Relaxed structures: In0.5625Ga0.4375As/In0.125Ga0.875As0.625Sb0.375 on InP(001)

Each layer is strained to the substrate's lattice, and an alloy is one quasirandom cell.

A superlattice of the two layers (As41Ga33In15Sb7), relaxed in r2SCAN:
96
Lattice="8.3226 0 0 0 8.3226 0 0 0 35.3331" pbc="T T T"
In 8.308 4.172 0.644
Ga 4.173 4.103 0.721
In 8.304 8.31 0.695
In 4.173 0.068 0.777
As 2.154 4.22 2.132
As 6.168 4.141 2.196
As 2.056 8.241 2.301
As 6.26 0.018 2.364
Ga 2.095 6.174 3.635
Ga 6.225 6.185 3.634
In 2.07 2.129 3.722
Ga 6.241 2.138 3.685
As 4.163 6.147 5.03
As 8.317 6.132 5.011
As 4.273 2.174 5.158
As 8.2 2.182 5.173
Ga 4.197 4.201 6.554
Ga 8.282 4.207 6.565
In 4.197 8.282 6.573
In 8.276 8.272 6.586
As 2.083 4.172 7.885
As 6.235 4.27 8.005
As 2.09 0.007 8.097
As 6.221 8.216 8.216
In 6.222 2.142 9.592
In 2.105 2.155 9.585
In 2.103 6.184 9.582
Ga 6.224 6.18 9.58
As 8.214 6.21 11.012
As 0.003 2.094 11.136
As 4.274 6.127 11.098
As 4.164 2.201 11.227
In 4.203 8.283 12.626
In 8.272 8.272 12.636
Ga 4.209 4.209 12.661
In 8.281 4.195 12.672
As 2.182 4.283 14.077
As 6.145 4.165 14.219
As 2.081 8.194 14.155
As 6.231 8.318 14.296
In 2.109 2.099 15.543
Ga 6.206 2.1 15.632
Ga 2.101 6.213 15.605
Ga 6.219 6.219 15.638
As 8.25 2.109 17.016
As 0.009 6.208 16.989
As 4.15 6.225 17.037
As 4.226 2.09 17.101
Ga 8.316 0.003 18.337
Ga 8.316 4.152 18.421
Ga 4.165 8.304 18.411
Ga 4.165 4.172 18.468
As 6.265 8.311 19.735
As 2.056 0.007 19.751
As 2.059 4.146 19.842
As 6.26 4.159 19.825
Ga 6.312 6.273 21.128
Ga 2.073 2.033 21.217
Ga 6.252 2.033 21.158
Ga 1.994 6.278 21.165
As 4.199 1.982 22.571
As 8.29 1.988 22.572
Sb 4.18 6.317 22.644
As 8.288 6.338 22.58
Ga 8.241 0.009 24.058
In 8.251 4.161 24.061
Ga 4.266 0.116 24.176
In 4.257 4.027 24.2
Sb 2.054 0.049 25.629
As 6.29 0.042 25.618
Sb 2.044 4.127 25.825
As 6.302 4.133 25.808
Ga 6.255 6.288 27.058
Ga 6.348 2.045 27.164
Ga 2.083 6.303 27.227
Ga 1.954 2.029 27.345
As 8.272 2.048 28.746
Sb 4.191 2.054 28.717
Sb 4.208 6.272 28.724
Sb 8.287 6.279 28.735
Ga 8.3 4.059 30.187
Ga 4.186 0.012 30.329
Ga 8.294 0.106 30.266
Ga 4.183 4.153 30.276
As 2.052 4.131 31.6
As 6.271 4.123 31.636
As 2.069 0.039 31.652
As 6.252 0.044 31.695
Ga 1.992 6.233 32.96
Ga 6.332 6.229 32.963
Ga 2.096 2.102 33.075
Ga 6.227 2.102 33.109
As 0.007 2.071 34.426
Sb 4.171 6.172 34.45
As 8.316 6.252 34.387
As 4.154 2.166 34.521
